Relaxed structures from a DFT study of interstitial Ni at the coherent twin boundary on (111) in Ge (Fd-3m)

They can include metastable forms, forms that only their symmetry keeps from distorting, and reference structures, such as a clean host or a free molecule. Many lattices were held, and may come from another functional. Learned potentials proposed many of the starting structures, and made any amorphous part.

A periodic cell with the fault and a point defect at one site (240 Ge and 1 Ni atoms), relaxed in r2SCAN:
241
Lattice="12.0491 -6.9566 0 0 13.9131 0 0 0 32.8123" pbc="T T T"
Ge 6.026 -3.476 2.45
Ge 10.042 -3.478 2.446
Ge 4.018 -0.017 2.432
Ge 8.033 -0.002 2.448
Ge 1.996 3.486 2.432
Ge 6.054 3.494 2.431
Ge 10.05 3.481 2.438
Ge 0.004 6.954 2.45
Ge 4.016 6.956 2.448
Ge 8.041 6.961 2.438
Ge 2.011 10.433 2.446
Ge -0.001 13.911 2.444
Ge 4.03 2.325 3.174
Ge 8.035 -4.637 3.264
Ge 6.026 -1.157 3.277
Ge 10.043 -1.16 3.266
Ge -0.001 2.315 3.264
Ge 8.049 2.319 3.256
Ge 2.012 5.795 3.277
Ge 6.034 5.809 3.257
Ge 10.042 5.796 3.265
Ge 0.003 9.275 3.264
Ge 4.019 9.275 3.266
Ge 2.006 12.752 3.264
Ge 3.947 2.277 5.593
Ge 12.026 -4.649 5.721
Ge 6.006 -1.165 5.739
Ge 10.032 -1.163 5.723
Ge 8.041 2.321 5.708
Ge 12.045 2.308 5.72
Ge 1.997 5.781 5.739
Ge 6.033 5.8 5.709
Ge 10.032 5.79 5.723
Ge 4.01 9.266 5.723
Ge 8.023 9.274 5.72
Ge 1.988 12.736 5.721
Ge 8.025 -2.322 6.545
Ge 12.034 -2.333 6.546
Ge 1.982 1.142 6.534
Ge 6.041 1.165 6.511
Ge 10.039 1.155 6.544
Ge 4.031 4.645 6.512
Ge 8.026 4.632 6.545
Ge 12.035 4.623 6.544
Ge 2.003 8.108 6.545
Ge 6.021 8.114 6.544
Ge 10.023 8.109 6.544
Ge 3.998 11.586 6.546
Ni 4.613 2.658 7.786
Ge 8.025 -2.321 9.023
Ge 12.034 -2.333 9.023
Ge 1.982 1.143 9.034
Ge 10.039 1.155 9.024
Ge 8.026 4.631 9.024
Ge 12.035 4.623 9.024
Ge 2.003 8.108 9.023
Ge 6.021 8.114 9.024
Ge 10.023 8.109 9.024
Ge 3.998 11.586 9.023
Ge 6.041 1.166 9.059
Ge 4.031 4.646 9.058
Ge 12.026 -4.649 9.847
Ge 6.007 -1.164 9.83
Ge 10.031 -1.163 9.846
Ge 12.045 2.308 9.848
Ge 1.996 5.781 9.83
Ge 10.031 5.79 9.846
Ge 4.01 9.266 9.846
Ge 8.023 9.274 9.848
Ge 1.988 12.737 9.848
Ge 8.041 2.321 9.86
Ge 6.033 5.801 9.86
Ge 3.946 2.278 9.977
Ge 8.035 -4.636 12.304
Ge 6.027 -1.157 12.291
Ge 10.043 -1.159 12.302
Ge -0.001 2.316 12.304
Ge 8.049 2.319 12.312
Ge 2.012 5.795 12.291
Ge 6.034 5.809 12.312
Ge 10.042 5.796 12.303
Ge 0.003 9.275 12.304
Ge 4.019 9.275 12.302
Ge 2.006 12.752 12.304
Ge 4.03 2.325 12.396
Ge 6.026 -3.476 13.118
Ge 10.042 -3.477 13.123
Ge 4.019 -0.017 13.136
Ge 8.034 -0.002 13.121
Ge 1.996 3.486 13.136
Ge 6.054 3.494 13.137
Ge 10.05 3.481 13.13
Ge 0.004 6.955 13.118
Ge 4.016 6.956 13.121
Ge 8.041 6.961 13.13
Ge 2.011 10.433 13.122
Ge -0.001 13.911 13.124
Ge 6.025 -3.477 15.578
Ge 10.041 -3.478 15.581
Ge 0 0 15.582
Ge 4.017 -0.007 15.592
Ge 8.033 -0.001 15.58
Ge 2.003 3.481 15.592
Ge 6.03 3.481 15.592
Ge 10.045 3.48 15.586
Ge 0.002 6.956 15.578
Ge 4.016 6.957 15.58
Ge 8.037 6.959 15.586
Ge 2.009 10.434 15.581
Ge 10.043 -5.796 16.403
Ge 8.032 -2.32 16.399
Ge 12.045 -2.316 16.406
Ge 2.007 1.158 16.402
Ge 6.026 1.157 16.401
Ge 10.042 1.158 16.397
Ge 4.016 4.639 16.401
Ge 8.038 4.64 16.406
Ge 2.008 8.115 16.399
Ge 6.025 8.116 16.397
Ge 0.003 11.594 16.403
Ge 4.017 11.588 16.406
Ge 10.043 -5.795 18.86
Ge 8.033 -2.318 18.857
Ge 12.048 -2.317 18.862
Ge 2.009 1.16 18.859
Ge 6.026 1.16 18.858
Ge 10.042 1.159 18.856
Ge 4.017 4.639 18.858
Ge 8.036 4.64 18.862
Ge 2.009 8.116 18.857
Ge 6.025 8.117 18.856
Ge 0.003 11.595 18.86
Ge 4.017 11.592 18.862
Ge 8.033 -4.638 19.674
Ge 2.01 -1.159 19.677
Ge 6.025 -1.16 19.675
Ge 10.039 -1.158 19.676
Ge 0.001 2.32 19.676
Ge 4.017 2.319 19.674
Ge 8.034 2.319 19.674
Ge 2.008 5.798 19.675
Ge 6.025 5.798 19.675
Ge 10.043 5.799 19.677
Ge 0 9.275 19.674
Ge 4.016 9.273 19.676
Ge 8.034 -4.636 22.129
Ge 2.01 -1.158 22.131
Ge 6.026 -1.158 22.129
Ge 10.041 -1.157 22.131
Ge 0.002 2.321 22.131
Ge 4.018 2.321 22.129
Ge 8.035 2.32 22.129
Ge 2.01 5.799 22.13
Ge 6.026 5.799 22.129
Ge 10.043 5.799 22.131
Ge 0.001 9.277 22.129
Ge 4.017 9.276 22.131
Ge 6.025 -3.477 22.95
Ge 10.041 -3.477 22.951
Ge 0.001 0.002 22.951
Ge 4.017 0.002 22.951
Ge 8.032 0.002 22.951
Ge 2.009 3.48 22.951
Ge 6.026 3.48 22.95
Ge 10.042 3.479 22.951
Ge 0 6.957 22.95
Ge 4.017 6.957 22.951
Ge 8.034 6.958 22.951
Ge 2.008 10.435 22.951
Ge 6.024 -3.477 25.428
Ge 10.04 -3.477 25.429
Ge 0.001 0.002 25.428
Ge 4.017 0.002 25.429
Ge 8.032 0.002 25.428
Ge 2.009 3.48 25.429
Ge 6.025 3.48 25.429
Ge 10.041 3.479 25.429
Ge 0 6.957 25.428
Ge 4.016 6.957 25.428
Ge 8.033 6.958 25.429
Ge 2.008 10.435 25.429
Ge 2.01 -1.158 26.249
Ge 6.025 -1.158 26.25
Ge 10.041 -1.157 26.249
Ge 0.001 2.321 26.249
Ge 10.043 5.799 26.248
Ge 4.017 9.276 26.249
Ge 8.033 -4.636 26.251
Ge 4.018 2.321 26.25
Ge 8.034 2.32 26.25
Ge 2.009 5.799 26.25
Ge 6.026 5.799 26.25
Ge 0.001 9.277 26.25
Ge 8.033 -4.637 28.706
Ge 2.009 -1.159 28.703
Ge 6.025 -1.16 28.705
Ge 10.039 -1.158 28.703
Ge 0.001 2.32 28.703
Ge 4.017 2.319 28.706
Ge 8.034 2.319 28.705
Ge 2.008 5.798 28.705
Ge 6.025 5.798 28.705
Ge 10.043 5.798 28.703
Ge 0 9.275 28.706
Ge 4.016 9.273 28.703
Ge 10.043 -5.795 29.52
Ge 8.033 -2.318 29.523
Ge 12.048 -2.317 29.518
Ge 2.009 1.16 29.521
Ge 6.026 1.16 29.522
Ge 10.042 1.159 29.524
Ge 4.017 4.639 29.522
Ge 8.036 4.64 29.518
Ge 2.009 8.116 29.523
Ge 6.025 8.117 29.524
Ge 0.002 11.595 29.52
Ge 4.017 11.592 29.518
Ge 10.043 -5.796 31.977
Ge 8.033 -2.32 31.981
Ge 12.045 -2.317 31.975
Ge 2.008 1.158 31.979
Ge 6.026 1.157 31.98
Ge 10.042 1.158 31.983
Ge 4.016 4.639 31.98
Ge 8.038 4.64 31.974
Ge 2.008 8.115 31.981
Ge 6.025 8.116 31.983
Ge 0.003 11.594 31.977
Ge 4.017 11.588 31.974
Ge 6.025 -3.477 32.802
Ge 10.042 -3.478 32.799
Ge 0.001 -0.001 32.798
Ge 4.017 -0.007 32.788
Ge 8.034 -0.001 32.801
Ge 2.003 3.481 32.788
Ge 6.031 3.481 32.788
Ge 10.046 3.48 32.794
Ge 0.002 6.955 32.802
Ge 4.017 6.957 32.801
Ge 8.037 6.958 32.794
Ge 2.01 10.434 32.799

A periodic cell with the fault and a point defect at one site (240 Ge and 1 Ni atoms), relaxed in r2SCAN:
241
Lattice="12.0491 -6.9566 0 0 13.9131 0 0 0 32.8123" pbc="T T T"
Ge 6.019 -3.475 2.439
Ge 10.04 -3.478 2.443
Ge 0 0 2.439
Ge 4.017 0 2.442
Ge 8.033 0 2.442
Ge 2.009 3.479 2.442
Ge 6.03 3.481 2.439
Ge 10.041 3.477 2.443
Ge 0 6.95 2.439
Ge 4.017 6.956 2.442
Ge 8.032 6.957 2.443
Ge 2.008 10.433 2.442
Ge 8.027 -4.634 3.251
Ge 2.008 -1.159 3.256
Ge 6.026 -1.158 3.262
Ge 10.04 -1.159 3.263
Ge 0 2.318 3.257
Ge 4.023 2.322 3.251
Ge 8.034 2.317 3.263
Ge 2.011 5.797 3.262
Ge 6.024 5.798 3.263
Ge 10.042 5.798 3.257
Ge 0 9.268 3.251
Ge 4.016 9.274 3.262
Ge 8.021 -4.631 5.703
Ge 2.003 -1.156 5.71
Ge 6.027 -1.156 5.719
Ge 10.037 -1.159 5.719
Ge 0 2.313 5.711
Ge 4.028 2.326 5.703
Ge 8.034 2.315 5.719
Ge 2.012 5.798 5.719
Ge 6.022 5.801 5.719
Ge 10.046 5.8 5.711
Ge 0 9.262 5.703
Ge 4.014 9.272 5.719
Ge 10.028 -5.789 6.519
Ge 4.013 -2.316 6.522
Ge 8.032 -2.32 6.545
Ge 2.022 1.167 6.517
Ge 6.024 1.162 6.545
Ge 10.044 1.159 6.545
Ge 0.001 4.634 6.523
Ge 4.018 4.636 6.544
Ge 8.037 4.64 6.523
Ge 2.006 8.116 6.545
Ge 6.026 8.119 6.545
Ge 0.001 11.58 6.519
Ge 9.998 -5.768 8.984
Ge 4.028 -2.321 8.996
Ge 8.035 -2.321 9.027
Ge 2.049 1.182 8.983
Ge 6.023 1.162 9.026
Ge 10.04 1.158 9.027
Ge 0.004 4.648 8.996
Ge 4.018 4.637 9.026
Ge 8.03 4.636 8.997
Ge 2.005 8.12 9.026
Ge 6.023 8.117 9.027
Ge 0.004 11.545 8.984
Ni 0.001 0 9.4
Ge 6.024 -1.158 9.842
Ge 10.044 -1.165 9.843
Ge 8.033 2.322 9.843
Ge 2.008 5.797 9.843
Ge 6.028 5.797 9.842
Ge 4.012 9.28 9.843
Ge 12.045 -4.593 9.873
Ge 4.022 2.324 9.87
Ge 12.045 2.307 9.871
Ge 10.005 5.778 9.874
Ge 8.018 9.28 9.872
Ge 2.048 12.729 9.874
Ge 8.039 -4.64 12.325
Ge 2.021 -1.165 12.323
Ge 6.027 -1.159 12.301
Ge 10.043 -1.158 12.301
Ge 0.001 2.333 12.323
Ge 4.012 2.317 12.324
Ge 8.034 2.32 12.301
Ge 2.01 5.799 12.301
Ge 6.026 5.797 12.301
Ge 10.032 5.792 12.323
Ge 0.001 9.282 12.324
Ge 4.018 9.277 12.301
Ge 6.024 -3.476 13.124
Ge 10.042 -3.47 13.138
Ge 0.001 0.001 13.11
Ge 4.024 -0.003 13.137
Ge 8.034 0.001 13.119
Ge 2.009 3.487 13.137
Ge 6.026 3.479 13.123
Ge 10.035 3.476 13.138
Ge 0.001 6.956 13.124
Ge 4.018 6.957 13.119
Ge 8.027 6.954 13.138
Ge 2.015 10.432 13.138
Ge 6.025 -3.476 15.583
Ge 10.04 -3.475 15.593
Ge 0.003 0.001 15.574
Ge 4.022 0.002 15.592
Ge 8.035 0.001 15.58
Ge 2.013 3.482 15.592
Ge 6.027 3.479 15.583
Ge 10.041 3.476 15.592
Ge 0.002 6.956 15.583
Ge 4.019 6.958 15.58
Ge 8.031 6.958 15.592
Ge 2.011 10.432 15.593
Ge 10.044 -5.798 16.401
Ge 4.018 -2.319 16.406
Ge 8.031 -2.316 16.405
Ge 2.008 1.159 16.401
Ge 6.029 1.161 16.404
Ge 10.042 1.156 16.404
Ge 0.001 4.639 16.406
Ge 4.021 4.64 16.404
Ge 8.033 4.637 16.406
Ge 2.01 8.113 16.405
Ge 6.023 8.118 16.404
Ge 0.001 11.596 16.401
Ge 10.044 -5.798 18.859
Ge 4.019 -2.32 18.862
Ge 8.033 -2.318 18.862
Ge 2.01 1.159 18.859
Ge 6.029 1.16 18.861
Ge 10.043 1.157 18.861
Ge 0.002 4.638 18.863
Ge 4.02 4.639 18.861
Ge 8.034 4.637 18.862
Ge 2.011 8.113 18.862
Ge 6.025 8.117 18.861
Ge 0.002 11.594 18.859
Ge 8.034 -4.638 19.675
Ge 2.01 -1.16 19.677
Ge 6.026 -1.159 19.679
Ge 10.042 -1.161 19.679
Ge 0.002 2.318 19.677
Ge 4.018 2.318 19.675
Ge 8.036 2.318 19.679
Ge 2.011 5.795 19.679
Ge 6.027 5.798 19.679
Ge 10.042 5.796 19.676
Ge 0.002 9.274 19.675
Ge 4.017 9.275 19.679
Ge 8.036 -4.639 22.13
Ge 2.011 -1.161 22.131
Ge 6.027 -1.16 22.133
Ge 10.043 -1.161 22.133
Ge 0.003 2.318 22.131
Ge 4.019 2.317 22.13
Ge 8.036 2.317 22.133
Ge 2.011 5.795 22.133
Ge 6.028 5.797 22.133
Ge 10.044 5.796 22.131
Ge 0.003 9.274 22.13
Ge 4.019 9.274 22.133
Ge 6.027 -3.48 22.952
Ge 10.043 -3.481 22.953
Ge 0.002 -0.002 22.951
Ge 4.018 -0.001 22.953
Ge 8.035 -0.002 22.953
Ge 2.011 3.476 22.953
Ge 6.027 3.477 22.952
Ge 10.044 3.477 22.953
Ge 0.002 6.955 22.952
Ge 4.018 6.955 22.953
Ge 8.035 6.955 22.952
Ge 2.01 10.433 22.953
Ge 10.042 -3.481 25.43
Ge 4.017 -0.003 25.43
Ge 8.034 -0.003 25.431
Ge 2.01 3.475 25.43
Ge 6.026 3.476 25.429
Ge 10.043 3.475 25.43
Ge 0.001 6.954 25.43
Ge 4.018 6.953 25.431
Ge 8.035 6.954 25.43
Ge 2.01 10.432 25.43
Ge 6.026 10.432 25.43
Ge 0.001 13.91 25.428
Ge 8.035 -4.64 26.251
Ge 2.01 -1.162 26.251
Ge 6.027 -1.162 26.251
Ge 10.043 -1.162 26.251
Ge 0.003 2.316 26.251
Ge 4.019 2.316 26.251
Ge 8.035 2.317 26.251
Ge 2.01 5.795 26.251
Ge 6.027 5.795 26.251
Ge 10.044 5.795 26.25
Ge 0.003 9.273 26.251
Ge 4.019 9.273 26.251
Ge 6.025 -1.162 28.705
Ge 10.041 -1.162 28.705
Ge 0.001 2.316 28.705
Ge 4.017 2.317 28.705
Ge 8.034 2.317 28.705
Ge 2.009 5.794 28.705
Ge 6.025 5.795 28.705
Ge 10.042 5.795 28.705
Ge 0.001 9.273 28.706
Ge 4.017 9.273 28.705
Ge 8.033 9.273 28.705
Ge 2.008 12.752 28.705
Ge 10.042 -5.799 29.523
Ge 8.034 -2.321 29.522
Ge 2.01 1.158 29.522
Ge 6.026 1.158 29.522
Ge 10.042 1.157 29.522
Ge 0.001 4.635 29.521
Ge 4.018 4.636 29.522
Ge 8.035 4.636 29.521
Ge 2.01 8.113 29.522
Ge 6.026 8.114 29.522
Ge 0.001 11.592 29.523
Ge 4.017 11.593 29.521
Ge 10.04 -5.798 31.98
Ge 4.015 -2.319 31.977
Ge 8.032 -2.32 31.98
Ge 2.009 1.158 31.98
Ge 6.025 1.159 31.98
Ge 10.041 1.157 31.98
Ge 0 4.634 31.977
Ge 4.017 4.636 31.98
Ge 8.035 4.637 31.977
Ge 2.008 8.114 31.98
Ge 6.024 8.115 31.98
Ge 0 11.592 31.98
Ge 6.022 -3.477 32.795
Ge 10.041 -3.479 32.798
Ge 0.001 -0.001 32.795
Ge 4.018 -0.001 32.797
Ge 8.034 -0.001 32.797
Ge 2.01 3.478 32.797
Ge 6.028 3.479 32.795
Ge 10.041 3.477 32.797
Ge 0.001 6.952 32.795
Ge 4.017 6.956 32.797
Ge 8.033 6.956 32.798
Ge 2.009 10.433 32.797

A periodic cell with the fault and a point defect at one site (240 Ge and 1 Ni atoms), relaxed in r2SCAN:
241
Lattice="12.0491 -6.9566 0 0 13.9131 0 0 0 32.8123" pbc="T T T"
Ge 10.026 -3.473 2.419
Ge 4.054 -0.025 2.419
Ge 2.006 3.523 2.419
Ge 6.034 3.484 2.421
Ge 12.013 6.936 2.418
Ge 2.005 10.419 2.419
Ge 6.022 -3.474 2.453
Ge 8.032 0 2.453
Ge 10.042 3.481 2.453
Ge 0.003 6.951 2.453
Ge 4.016 6.956 2.454
Ge 8.036 6.955 2.453
Ni 2.007 1.156 2.904
Ge 8.032 -4.638 3.265
Ge 12.005 -4.609 3.297
Ge 6.035 -1.162 3.296
Ge 10.043 -1.163 3.265
Ge 4.058 2.343 3.298
Ge 8.032 2.32 3.265
Ge 2.012 5.807 3.297
Ge 6.025 5.796 3.265
Ge 10.036 5.794 3.295
Ge -0.001 9.274 3.265
Ge 4.015 9.279 3.265
Ge 2.011 12.701 3.297
Ge 8.032 -4.637 5.724
Ge 12.035 -4.629 5.747
Ge 6.021 -1.157 5.748
Ge 10.04 -1.161 5.724
Ge 4.029 2.326 5.747
Ge 8.032 2.32 5.724
Ge 2.008 5.793 5.748
Ge 6.025 5.796 5.724
Ge 10.045 5.799 5.747
Ge 0.001 9.274 5.724
Ge 4.015 9.275 5.724
Ge 2.008 12.737 5.747
Ge 2.008 1.159 6.531
Ge 10.041 1.159 6.544
Ge 6.025 8.116 6.544
Ge 8.035 -2.319 6.552
Ge 12.044 -2.313 6.566
Ge 6.032 1.162 6.566
Ge 4.023 4.643 6.566
Ge 8.032 4.637 6.552
Ge 12.048 4.63 6.566
Ge 2.009 8.118 6.553
Ge 10.034 8.119 6.566
Ge 4.019 11.587 6.566
Ge 4.02 -2.321 9.041
Ge 8.035 -2.319 9.032
Ge 2.009 1.16 9.017
Ge 6.029 1.16 9.041
Ge 10.042 1.16 9.026
Ge 0 4.642 9.041
Ge 4.019 4.642 9.041
Ge 8.032 4.638 9.032
Ge 12.048 4.635 9.041
Ge 2.009 8.119 9.032
Ge 6.025 8.117 9.026
Ge 10.038 8.116 9.041
Ge 2.008 -1.157 9.851
Ge 6.027 -1.161 9.858
Ge 10.039 -1.157 9.855
Ge 0.002 2.318 9.851
Ge 4.014 2.318 9.851
Ge 8.036 2.319 9.855
Ge 12.048 2.316 9.855
Ge 2.008 5.8 9.858
Ge 6.027 5.8 9.856
Ge 10.039 5.796 9.857
Ge 4.018 9.273 9.856
Ge 8.03 9.276 9.855
Ge 8.033 -4.636 12.31
Ge 2.01 -1.158 12.306
Ge 6.027 -1.159 12.312
Ge 10.041 -1.157 12.31
Ge 0.003 2.32 12.306
Ge 4.017 2.319 12.306
Ge 8.036 2.321 12.31
Ge 2.01 5.799 12.312
Ge 6.028 5.8 12.31
Ge 10.042 5.798 12.311
Ge 0.001 9.274 12.31
Ge 4.018 9.274 12.31
Ge 6.025 -3.478 13.127
Ge 10.042 -3.478 13.123
Ge 0.001 0.001 13.124
Ge 4.017 0.001 13.125
Ge 8.034 0.002 13.127
Ge 2.009 3.478 13.126
Ge 6.025 3.479 13.123
Ge 10.043 3.479 13.127
Ge 0 6.956 13.127
Ge 4.018 6.956 13.128
Ge 8.034 6.958 13.127
Ge 2.009 10.435 13.123
Ge 6.026 -3.478 15.584
Ge 10.043 -3.477 15.581
Ge 0.002 0.001 15.581
Ge 4.018 0.001 15.583
Ge 8.034 0.002 15.584
Ge 2.01 3.479 15.583
Ge 6.026 3.479 15.581
Ge 10.043 3.479 15.584
Ge 0.001 6.957 15.583
Ge 4.019 6.957 15.584
Ge 8.035 6.958 15.584
Ge 2.01 10.436 15.581
Ge 10.043 -5.796 16.399
Ge 4.017 -2.318 16.4
Ge 8.034 -2.318 16.399
Ge 2.009 1.16 16.4
Ge 6.025 1.16 16.4
Ge 10.042 1.16 16.401
Ge 0.001 4.637 16.399
Ge 4.018 4.637 16.4
Ge 8.034 4.638 16.399
Ge 2.009 8.116 16.399
Ge 6.026 8.116 16.401
Ge 0.002 11.595 16.399
Ge 10.043 -5.796 18.856
Ge 4.017 -2.319 18.857
Ge 8.034 -2.318 18.856
Ge 2.01 1.16 18.857
Ge 6.026 1.16 18.857
Ge 10.042 1.16 18.858
Ge 0.001 4.638 18.856
Ge 4.018 4.637 18.857
Ge 8.034 4.638 18.856
Ge 2.01 8.116 18.856
Ge 6.026 8.116 18.858
Ge 0.002 11.595 18.856
Ge 8.034 -4.637 19.673
Ge 2.009 -1.16 19.674
Ge 6.025 -1.159 19.673
Ge 10.041 -1.16 19.673
Ge 0.001 2.319 19.674
Ge 4.017 2.319 19.675
Ge 8.033 2.319 19.673
Ge 2.009 5.797 19.672
Ge 6.026 5.796 19.673
Ge 10.042 5.797 19.672
Ge 0.001 9.276 19.673
Ge 4.017 9.275 19.673
Ge 8.034 -4.637 22.127
Ge 2.01 -1.159 22.128
Ge 6.025 -1.159 22.127
Ge 10.042 -1.16 22.127
Ge 0.001 2.319 22.128
Ge 4.018 2.319 22.129
Ge 8.034 2.32 22.127
Ge 2.01 5.797 22.127
Ge 6.026 5.797 22.127
Ge 10.043 5.797 22.126
Ge 0.002 9.275 22.127
Ge 4.017 9.275 22.127
Ge 6.025 -3.479 22.946
Ge 10.041 -3.478 22.949
Ge 0.001 0 22.948
Ge 4.017 0 22.949
Ge 8.033 0 22.947
Ge 2.009 3.478 22.949
Ge 10.042 3.478 22.946
Ge 0 6.956 22.946
Ge 4.017 6.956 22.947
Ge 8.034 6.957 22.946
Ge 2.009 10.435 22.949
Ge 6.025 3.478 22.951
Ge 6.023 -3.479 25.423
Ge 10.04 -3.479 25.427
Ge 0 -0.001 25.425
Ge 4.016 0 25.427
Ge 8.032 0 25.424
Ge 2.008 3.477 25.427
Ge 6.025 3.478 25.429
Ge 10.042 3.477 25.423
Ge 0 6.954 25.423
Ge 4.017 6.954 25.424
Ge 8.033 6.957 25.423
Ge 2.008 10.434 25.428
Ge 8.031 -4.637 26.245
Ge 2.009 -1.159 26.248
Ge 6.026 -1.16 26.244
Ge 10.04 -1.158 26.245
Ge 0.001 2.318 26.248
Ge 4.017 2.319 26.249
Ge 8.036 2.32 26.246
Ge 2.009 5.797 26.244
Ge 6.028 5.799 26.246
Ge 10.041 5.797 26.243
Ge 0.001 9.273 26.245
Ge 4.018 9.273 26.245
Ge 2.007 -1.159 28.703
Ge 6.023 -1.161 28.698
Ge 10.037 -1.158 28.699
Ge 0 2.316 28.703
Ge 4.014 2.317 28.705
Ge 8.036 2.319 28.7
Ge 2.007 5.796 28.698
Ge 6.027 5.799 28.7
Ge 10.039 5.796 28.697
Ge -0.001 9.27 28.699
Ge 4.016 9.27 28.7
Ge 8.028 9.276 28.699
Ge 8.031 -2.318 29.519
Ge 12.046 -2.317 29.51
Ge 2.008 1.159 29.531
Ge 6.029 1.16 29.511
Ge 10.041 1.159 29.525
Ge 4.019 4.64 29.511
Ge 8.034 4.638 29.519
Ge 12.047 4.633 29.51
Ge 2.008 8.113 29.519
Ge 6.025 8.115 29.525
Ge 10.036 8.116 29.51
Ge 4.017 11.589 29.51
Ge 8.03 -2.318 31.978
Ge 2.008 1.159 31.995
Ge 6.031 1.155 31.966
Ge 10.04 1.158 31.986
Ge -0.001 4.644 31.965
Ge 4.016 4.644 31.966
Ge 8.034 4.638 31.978
Ge 12.041 4.633 31.965
Ge 2.008 8.112 31.978
Ge 6.024 8.115 31.986
Ge 10.033 8.111 31.965
Ge 4.022 11.589 31.965
Ge 6.025 -3.478 32.804
Ge 10.044 -3.481 32.777
Ge 4.028 -0.008 32.78
Ge 8.033 -0.001 32.804
Ge 2.008 3.492 32.781
Ge 6.021 3.475 32.778
Ge 10.04 3.478 32.804
Ge 12.037 6.949 32.78
Ge 0.001 6.956 32.804
Ge 4.016 6.957 32.804
Ge 8.033 6.955 32.804
Ge 2.007 10.438 32.777
